Relaxed point defects in TbNiB (P4/nmm)

Each is one defect in a periodic cell, named by the atoms that it adds and removes. Nearby atoms may have rearranged, and its site needn't be the most stable one. Unless it was free, the lattice is the bulk crystal's, which may come from another functional.

One interstitial H atom (B4HNi4Tb4, net moment 1 μB), relaxed in r2SCAN with the lattice free:
13
Lattice="-3.4996 -3.4996 0 -6.9992 0 0 17.498 0 -7.6636" pbc="T T T"
Ni 9.626 -2.626 -7.658
B 7.863 -2.626 -6.597
B 11.39 -2.626 -6.597
Tb 9.626 -0.913 -5.301
Tb 6.127 -0.839 -5.301
H 2.627 -2.626 -3.834
Tb -2.659 -2.626 -2.366
Tb 0.914 -2.626 -2.366
B -4.372 -0.863 -1.071
B -0.872 -0.889 -1.071
Ni -4.372 -2.626 -0.01
Ni -6.122 -0.876 -0.002
Ni -2.622 -0.876 -0.002
